Relaxed structures: Pm-3m Na3OCl(110) on I-42d CuInSe2(101)

4 cells of Na3OCl(110) on 3 of CuInSe2(101), with [1-12] along [1-3-1]; the film is strained by +3.5% and −2.1% in the plane and −0.7% along its normal. The learned potential PET-MAD placed the film on the substrate, for up to three pairs of terminations. DFT then relaxed up to 6 Å on each side of the interface, with the rest of the substrate held and the rest of the film rigid, and the same atoms of each slab alone.

The interface (24 Cl, 30 Cu, 30 In, 72 Na, 24 O and 60 Se atoms), relaxed in r2SCAN+rVV10:
240
Lattice="8.6791 6.4874 0 -8.6791 6.4874 0 0 0 57.6" pbc="T T F"
Se 1.609 2.059 6.662
Se -1.284 8.546 6.662
Se 4.502 8.546 6.662
Cu 0.001 0.68 7.436
Cu -2.892 7.167 7.436
Cu 2.894 7.167 7.436
Cu 0.295 3.376 8.031
Cu -2.598 9.863 8.031
Cu 3.188 9.863 8.031
Se -4.482 5.729 8.21
Se 1.304 5.729 8.21
Se 7.09 5.729 8.21
In -5.903 7.874 8.854
In -0.117 7.874 8.854
In 5.669 7.874 8.854
Se -1.355 3.284 9.669
Se -4.248 9.772 9.669
Se 1.538 9.772 9.669
In -2.915 5.309 10.258
In 2.871 5.309 10.258
In -0.022 11.796 10.258
Se -7.224 7.289 11.06
Se -1.438 7.289 11.06
Se 4.348 7.289 11.06
Cu 0 2.654 11.553
Cu -2.893 9.141 11.553
Cu 2.893 9.141 11.553
Se -4.514 4.598 12.2
Se 1.272 4.598 12.2
Se -1.621 11.085 12.2
Cu -5.786 6.542 12.847
Cu 0 6.542 12.847
Cu 5.786 6.542 12.847
Se -1.446 1.922 13.338
Se -4.34 8.409 13.338
Se 1.446 8.409 13.338
In -2.893 3.944 14.142
In 2.893 3.944 14.142
In 0 10.431 14.142
Se -7.058 5.888 14.789
Se -1.272 5.888 14.789
Se 4.514 5.888 14.789
In 0 1.345 15.437
In -2.893 7.833 15.437
In 2.893 7.833 15.437
Se -4.34 3.368 16.24
Se 1.446 3.368 16.24
Se -1.446 9.855 16.24
Cu -5.786 5.234 16.731
Cu 0 5.234 16.731
Cu 5.786 5.234 16.731
Se -4.514 7.178 17.379
Se 1.272 7.178 17.379
Se 7.058 7.178 17.379
Cu -2.893 2.635 18.026
Cu 2.893 2.635 18.026
Cu 0 9.123 18.026
Se -1.447 4.502 18.517
Se 4.34 4.502 18.517
Se 1.446 10.989 18.517
In 0 0.037 19.321
In -2.893 6.524 19.321
In 2.893 6.524 19.321
Se 1.621 1.981 19.968
Se -1.272 8.469 19.968
Se 4.514 8.469 19.968
In 0 3.926 20.616
In -2.893 10.413 20.616
In 2.893 10.413 20.616
Se -4.34 5.948 21.419
Se 1.447 5.948 21.419
Se 7.233 5.948 21.419
Cu -5.786 7.814 21.91
Cu 0 7.814 21.91
Cu 5.786 7.814 21.91
Se -1.621 3.271 22.558
Se 4.165 3.271 22.558
Se 1.272 9.759 22.558
Cu -2.893 5.216 23.205
Cu 2.893 5.216 23.205
Cu 0 11.703 23.205
Se -7.233 7.082 23.696
Se -1.446 7.082 23.696
Se 4.339 7.082 23.696
In 0 2.617 24.5
In -2.893 9.104 24.5
In 2.893 9.104 24.5
Se -4.165 4.561 25.147
Se 1.621 4.561 25.147
Se -1.272 11.049 25.147
In -5.786 6.506 25.794
In 0 6.506 25.794
In 5.786 6.506 25.794
Se -1.423 2.01 26.603
Se 1.448 8.536 26.598
Se -4.402 8.56 26.576
Cu -2.9 3.849 27.094
Cu 2.858 3.948 27.125
Cu -0.016 10.387 27.186
Se -1.733 5.902 27.635
Se 4.118 5.926 27.675
Se -7.337 5.821 27.782
Cu -0.032 1.225 28.414
Cu -3.144 7.699 28.436
Cu 2.911 7.904 28.445
Se -1.731 9.671 28.746
Se 1.374 3.147 28.842
Se -4.204 3.15 28.999
In -0.083 5.199 29.49
In 5.736 5.344 29.625
In -5.579 5.276 29.691
In 0.529 9.321 29.835
Se 1.577 7.053 30.277
Se 7.488 7.088 30.425
Se -4.29 7.352 30.51
In 2.633 2.81 31.102
In -2.738 2.633 31.197
Se 4.122 4.897 31.543
Se -1.432 4.826 31.59
Se 1.708 10.68 31.618
Na -6.944 6.666 32.865
O 1.963 2.384 32.972
Na 6.028 6.412 33.044
Na -2.598 7.15 33.004
Na 1.851 6.967 33.233
O 5.738 8.651 33.164
Na -0.263 2.877 33.355
Na 3.666 9.483 33.638
Na -4.495 9.495 33.83
Na -0.319 9.436 33.907
O -2.438 8.928 34.362
O 1.738 8.848 34.456
Cl -4.754 5.766 34.559
Cl -0.371 12.614 34.62
Cl -0.232 5.553 34.773
Cl 3.955 5.731 34.885
Na -2.518 4.371 35.842
Na -2.522 10.607 35.903
Na 1.851 10.577 35.895
Na 1.828 4.318 36.011
Na -6.84 7.31 36.01
Na 6.058 7.363 36.003
Na -2.337 7.498 36.03
Na 1.806 7.464 36.129
Cl -0.326 2.548 37.259
Cl -4.933 9.031 37.384
Na -4.678 5.746 37.493
Cl 4.201 9.068 37.48
Na -0.344 12.176 37.512
O -6.852 5.733 37.556
Na 3.999 5.724 37.624
O -2.512 5.799 37.563
Na -0.341 5.752 37.587
O 6.172 5.75 37.571
O 1.827 5.787 37.656
Cl -0.366 9.038 37.717
Na -2.51 4.142 39.127
Na 1.829 4.142 39.127
Na -6.85 7.385 39.127
Na -2.51 7.385 39.127
Na 1.829 7.385 39.127
Na 6.169 7.385 39.127
Na -2.51 10.629 39.127
Na 1.829 10.629 39.127
O -2.51 2.52 40.683
Na -0.341 2.52 40.683
O 1.829 2.52 40.683
Cl -4.68 5.764 40.683
Cl -0.341 5.764 40.683
Cl 3.999 5.764 40.683
Na -4.68 9.007 40.683
O -2.51 9.007 40.683
Na -0.341 9.007 40.683
O 1.829 9.007 40.683
Na 3.999 9.007 40.683
Cl -0.341 12.251 40.683
Na -2.51 4.142 42.24
Na 1.829 4.142 42.24
Na -6.85 7.385 42.24
Na -2.51 7.385 42.24
Na 1.829 7.385 42.24
Na 6.169 7.385 42.24
Na -2.51 10.629 42.24
Na 1.829 10.629 42.24
Cl -0.341 2.52 43.796
O -6.85 5.764 43.796
Na -4.68 5.764 43.796
O -2.51 5.764 43.796
Na -0.341 5.764 43.796
O 1.829 5.764 43.796
Na 3.999 5.764 43.796
O 6.169 5.764 43.796
Cl -4.68 9.007 43.796
Cl -0.341 9.007 43.796
Cl 3.999 9.007 43.796
Na -0.341 12.251 43.796
Na -2.51 4.142 45.353
Na 1.829 4.142 45.353
Na -6.85 7.385 45.353
Na -2.51 7.385 45.353
Na 1.829 7.385 45.353
Na 6.169 7.385 45.353
Na -2.51 10.629 45.353
Na 1.829 10.629 45.353
Cl -4.682 5.837 46.833
Cl -0.342 5.837 46.833
Cl 3.997 5.837 46.833
Cl -0.342 12.324 46.833
Na -0.337 2.473 46.941
O -2.508 2.552 46.949
O 1.831 2.552 46.949
Na -4.677 8.96 46.941
O -2.508 9.04 46.949
Na -0.337 8.96 46.941
O 1.831 9.04 46.949
Na 4.002 8.96 46.941
Na -2.512 4.42 48.201
Na 1.828 4.42 48.201
Na -2.512 10.907 48.201
Na 1.828 10.907 48.201
Na -6.846 7.53 48.679
Na -2.507 7.53 48.679
Na 1.833 7.53 48.679
Na 6.172 7.53 48.679
O -6.846 5.669 50.024
O -2.507 5.669 50.024
O 1.833 5.669 50.024
O 6.172 5.669 50.024
Cl -0.337 2.418 50.078
Cl -4.676 8.905 50.078
Cl -0.337 8.905 50.078
Cl 4.003 8.905 50.078
Na -4.675 6.093 50.285
Na -0.335 6.093 50.285
Na 4.004 6.093 50.285
Na -0.335 12.581 50.285
Na -2.505 3.762 51.02
Na 1.834 3.762 51.02
Na -2.505 10.249 51.02
Na 1.834 10.249 51.02

The strained slab of Pm-3m Na3OCl(110) alone (24 Cl, 72 Na and 24 O atoms), relaxed in r2SCAN+rVV10:
120
Lattice="8.6791 6.4874 0 -8.6791 6.4874 0 0 0 30.72" pbc="T T F"
Na -6.85 6.99 6.58
Na -2.515 6.985 6.59
Na 1.823 6.981 6.587
Na 6.167 6.983 6.588
Na -0.345 2.849 7.322
Na -4.681 9.346 7.317
Na -0.342 9.347 7.302
Na 3.994 9.343 7.302
Cl -4.686 5.674 7.519
Cl -0.346 5.672 7.524
Cl 3.995 5.678 7.531
Cl -0.339 12.165 7.519
O -2.517 2.423 7.562
O 1.828 2.426 7.562
O -2.51 8.914 7.562
O 1.826 8.91 7.559
Na -2.518 4.277 8.915
Na 1.823 4.278 8.915
Na -2.507 10.765 8.918
Na 1.826 10.763 8.916
Na -6.851 7.669 9.39
Na -2.5 7.674 9.395
Na 1.834 7.668 9.39
Na 6.148 7.671 9.394
Na -4.682 5.683 10.649
O -6.852 5.794 10.648
O -2.512 5.795 10.647
O 1.827 5.793 10.649
O 6.165 5.794 10.649
Na -0.343 5.676 10.652
Na 3.996 5.667 10.654
Na -0.343 12.169 10.651
Cl -0.344 2.607 10.757
Cl -4.681 9.093 10.761
Cl -0.342 9.096 10.762
Cl 3.995 9.097 10.763
Na -2.513 4.143 12.252
Na 1.827 4.143 12.252
Na -6.852 7.387 12.252
Na -2.513 7.387 12.252
Na 1.827 7.387 12.252
Na 6.166 7.387 12.252
Na -2.513 10.631 12.252
Na 1.827 10.631 12.252
O -2.513 2.521 13.809
Na -0.343 2.521 13.809
O 1.827 2.521 13.809
Cl -4.683 5.765 13.809
Cl -0.343 5.765 13.809
Cl 3.997 5.765 13.809
Na -4.683 9.009 13.809
O -2.513 9.009 13.809
Na -0.343 9.009 13.809
O 1.827 9.009 13.809
Na 3.997 9.009 13.809
Cl -0.343 12.252 13.809
Na -2.513 4.143 15.365
Na 1.827 4.143 15.365
Na -6.852 7.387 15.365
Na -2.513 7.387 15.365
Na 1.827 7.387 15.365
Na 6.166 7.387 15.365
Na -2.513 10.631 15.365
Na 1.827 10.631 15.365
Cl -0.343 2.521 16.922
O -6.852 5.765 16.922
Na -4.683 5.765 16.922
O -2.513 5.765 16.922
Na -0.343 5.765 16.922
O 1.827 5.765 16.922
Na 3.997 5.765 16.922
O 6.166 5.765 16.922
Cl -4.683 9.009 16.922
Cl -0.343 9.009 16.922
Cl 3.997 9.009 16.922
Na -0.343 12.252 16.922
Na -2.513 4.143 18.478
Na 1.827 4.143 18.478
Na -6.852 7.387 18.478
Na -2.513 7.387 18.478
Na 1.827 7.387 18.478
Na 6.166 7.387 18.478
Na -2.513 10.631 18.478
Na 1.827 10.631 18.478
Cl -4.684 5.838 19.958
Cl -0.345 5.838 19.958
Cl 3.995 5.838 19.958
Cl -0.345 12.325 19.958
Na -0.34 2.474 20.066
O -2.51 2.554 20.074
O 1.829 2.554 20.074
Na -4.679 8.962 20.066
O -2.51 9.041 20.074
Na -0.34 8.962 20.066
O 1.829 9.041 20.074
Na 4 8.962 20.066
Na -2.514 4.421 21.326
Na 1.825 4.421 21.326
Na -2.514 10.908 21.326
Na 1.825 10.908 21.326
Na -6.849 7.532 21.804
Na -2.509 7.532 21.804
Na 1.83 7.532 21.804
Na 6.17 7.532 21.804
O -6.849 5.67 23.149
O -2.509 5.67 23.149
O 1.83 5.67 23.149
O 6.17 5.67 23.149
Cl -0.339 2.419 23.203
Cl -4.679 8.906 23.203
Cl -0.339 8.906 23.203
Cl 4 8.906 23.203
Na -4.677 6.095 23.411
Na -0.338 6.095 23.411
Na 4.002 6.095 23.411
Na -0.338 12.582 23.411
Na -2.507 3.764 24.145
Na 1.832 3.764 24.145
Na -2.507 10.251 24.145
Na 1.832 10.251 24.145

The interface (24 Cl, 30 Cu, 30 In, 72 Na, 24 O and 60 Se atoms), relaxed in r2SCAN+rVV10:
240
Lattice="8.6791 6.4874 0 -8.6791 6.4874 0 0 0 57.6" pbc="T T F"
Se -4.401 5.8 6.681
Se 1.385 5.8 6.681
Se 7.171 5.8 6.681
Se -1.185 3.359 7.849
Se -4.078 9.846 7.849
Se 1.708 9.846 7.849
In -5.349 7.661 8.057
In 0.437 7.661 8.057
In 6.223 7.661 8.057
In -2.87 5.156 8.624
In 2.916 5.156 8.624
In 0.023 11.643 8.624
Se -7.359 7.267 9.585
Se -1.573 7.267 9.585
Se 4.214 7.267 9.585
Cu -0.144 2.715 9.906
Cu -3.037 9.202 9.906
Cu 2.749 9.202 9.906
Se -4.494 4.567 10.619
Se 1.292 4.567 10.619
Se -1.601 11.055 10.619
Cu -5.768 6.517 11.248
Cu 0.018 6.517 11.248
Cu 5.804 6.517 11.248
Se -1.458 1.921 11.775
Se -4.351 8.408 11.775
Se 1.434 8.408 11.775
In -2.893 3.944 12.57
In 2.893 3.944 12.57
In 0 10.431 12.57
Se -7.058 5.888 13.217
Se -1.272 5.888 13.217
Se 4.514 5.888 13.217
In 0 1.345 13.865
In -2.893 7.833 13.865
In 2.893 7.833 13.865
Se -4.34 3.368 14.669
Se 1.446 3.368 14.669
Se -1.446 9.855 14.669
Cu -5.786 5.234 15.159
Cu 0 5.234 15.159
Cu 5.786 5.234 15.159
Se -4.514 7.178 15.807
Se 1.272 7.178 15.807
Se 7.058 7.178 15.807
Cu -2.893 2.635 16.454
Cu 2.893 2.635 16.454
Cu 0 9.123 16.454
Se -1.447 4.502 16.945
Se 4.34 4.502 16.945
Se 1.446 10.989 16.945
In 0 0.037 17.749
In -2.893 6.524 17.749
In 2.893 6.524 17.749
Se 1.621 1.981 18.396
Se -1.272 8.469 18.396
Se 4.514 8.469 18.396
In 0 3.926 19.044
In -2.893 10.413 19.044
In 2.893 10.413 19.044
Se -4.34 5.948 19.847
Se 1.447 5.948 19.847
Se 7.233 5.948 19.847
Cu -5.786 7.814 20.338
Cu 0 7.814 20.338
Cu 5.786 7.814 20.338
Se -1.621 3.271 20.986
Se 4.165 3.271 20.986
Se 1.272 9.759 20.986
Cu -2.893 5.216 21.633
Cu 2.893 5.216 21.633
Cu 0 11.703 21.633
Se -7.233 7.082 22.124
Se -1.446 7.082 22.124
Se 4.339 7.082 22.124
In 0 2.617 22.928
In -2.893 9.104 22.928
In 2.893 9.104 22.928
Se -4.165 4.561 23.575
Se 1.621 4.561 23.575
Se -1.272 11.049 23.575
In -5.786 6.506 24.223
In 0 6.506 24.223
In 5.786 6.506 24.223
Se -1.446 2.041 25.026
Se -4.339 8.528 25.026
Se 1.447 8.528 25.026
Cu -2.893 3.907 25.517
Cu 2.893 3.907 25.517
Cu 0 10.395 25.517
Se -7.407 5.852 26.165
Se -1.621 5.852 26.165
Se 4.165 5.851 26.165
Cu 0.012 1.302 26.772
Cu -2.885 7.801 26.821
Cu 2.943 7.823 26.776
Se 1.381 3.208 27.253
Se -1.441 9.678 27.309
Se 4.373 9.674 27.308
In -5.798 5.163 28.121
In -0.055 5.196 28.137
In 5.763 5.189 28.109
Se 1.536 7.206 28.635
Se 7.397 7.145 28.675
Se -4.286 7.214 28.704
In 2.607 2.536 29.447
In -2.822 2.677 29.406
In 0.005 9.186 29.434
Se 4.119 4.61 30.118
Cu -8.253 6.615 30.156
Cu -2.519 6.883 30.188
Cu 3.218 6.966 30.152
Se -1.445 4.72 30.273
Se 1.585 11.049 30.308
Cu -3.018 9.618 30.863
Se 4.806 8.013 31.417
Se -1.275 8.38 31.524
Se 1.514 1.651 31.585
Cu 0.328 3.101 32.84
Cu 4.152 9.606 32.798
Na -0.303 6.032 32.968
Na -4.949 6.2 33.046
Na 4.262 5.817 33.175
Na -0.432 12.535 33.275
Na 1.598 10.095 33.84
Na -2.403 9.907 33.978
O -0.208 4.115 34.229
O -4.816 4.165 34.201
Na -2.457 3.955 34.398
Cl 1.816 7.16 34.415
O -0.395 10.646 34.429
O 4.24 4.096 34.499
Cl -2.568 6.907 34.539
Na 2.084 4.239 34.659
Cl 6.272 7.451 34.686
Cl -6.835 7.109 34.811
Na -0.189 2.276 35.836
Na -4.618 8.739 35.79
Na 3.908 8.739 35.787
Na -0.267 8.934 35.936
Na -4.822 5.548 36.046
Na -0.359 5.622 36.007
Na 4.627 5.52 36.139
Na -0.291 12.036 36.14
Cl -2.471 4.011 37.347
Cl 1.755 4.037 37.494
Na 1.905 7.168 37.461
O -4.628 7.266 37.544
Na -2.463 7.332 37.516
O -0.281 7.272 37.508
O 4.083 7.262 37.517
O -0.286 0.808 37.579
Na -6.796 7.325 37.601
Na 6.245 7.54 37.55
Cl 1.937 10.445 37.561
Cl -2.373 10.415 37.713
Na -0.278 2.421 39.1
Na -4.618 5.665 39.1
Na -0.278 5.665 39.1
Na 4.061 5.665 39.1
Na -4.618 8.909 39.1
Na -0.278 8.909 39.1
Na 4.061 8.909 39.1
Na -0.278 12.152 39.1
O -4.618 4.043 40.656
Na -2.448 4.043 40.656
O -0.278 4.043 40.656
Na 1.891 4.043 40.656
O 4.061 4.043 40.656
Cl -6.788 7.287 40.656
Cl -2.448 7.287 40.656
Cl 1.891 7.287 40.656
Cl 6.231 7.287 40.656
Na -2.448 10.531 40.656
O -0.278 10.531 40.656
Na 1.891 10.531 40.656
Na -0.278 2.421 42.212
Na -4.618 5.665 42.212
Na -0.278 5.665 42.212
Na 4.061 5.665 42.212
Na -4.618 8.909 42.212
Na -0.278 8.909 42.212
Na 4.061 8.909 42.212
Na -0.278 12.152 42.212
O -0.278 0.8 43.769
Cl -2.448 4.043 43.769
Cl 1.891 4.043 43.769
Na -6.788 7.287 43.769
O -4.618 7.287 43.769
Na -2.448 7.287 43.769
O -0.278 7.287 43.769
Na 1.891 7.287 43.769
O 4.061 7.287 43.769
Na 6.231 7.287 43.769
Cl -2.448 10.531 43.769
Cl 1.891 10.531 43.769
Na -0.278 2.421 45.325
Na -4.618 5.665 45.325
Na -0.278 5.665 45.325
Na 4.061 5.665 45.325
Na -4.618 8.909 45.325
Na -0.278 8.909 45.325
Na 4.061 8.909 45.325
Na -0.278 12.152 45.325
Cl -6.79 7.214 46.806
Cl -2.45 7.214 46.806
Cl 1.889 7.214 46.806
Cl 6.229 7.214 46.806
O -4.616 4.011 46.921
O -0.276 4.011 46.921
O 4.063 4.011 46.921
Na -2.445 4.09 46.914
Na 1.895 4.09 46.914
O -0.276 10.498 46.921
Na -2.445 10.578 46.914
Na 1.895 10.578 46.914
Na -0.28 2.144 48.174
Na -4.619 8.631 48.174
Na -0.28 8.631 48.174
Na 4.06 8.631 48.174
Na -4.614 5.521 48.652
Na -0.275 5.521 48.652
Na 4.065 5.521 48.652
Na -0.275 12.008 48.652
O -0.275 0.894 49.997
O -4.614 7.382 49.997
O -0.275 7.382 49.997
O 4.065 7.382 49.997
Cl -2.444 4.146 50.051
Cl 1.895 4.146 50.051
Cl -2.444 10.633 50.051
Cl 1.895 10.633 50.051
Na -6.782 6.957 50.258
Na -2.443 6.957 50.258
Na 1.897 6.957 50.258
Na 6.236 6.957 50.258
Na -0.273 2.801 50.993
Na -4.613 9.289 50.993
Na -0.273 9.289 50.993
Na 4.066 9.289 50.993
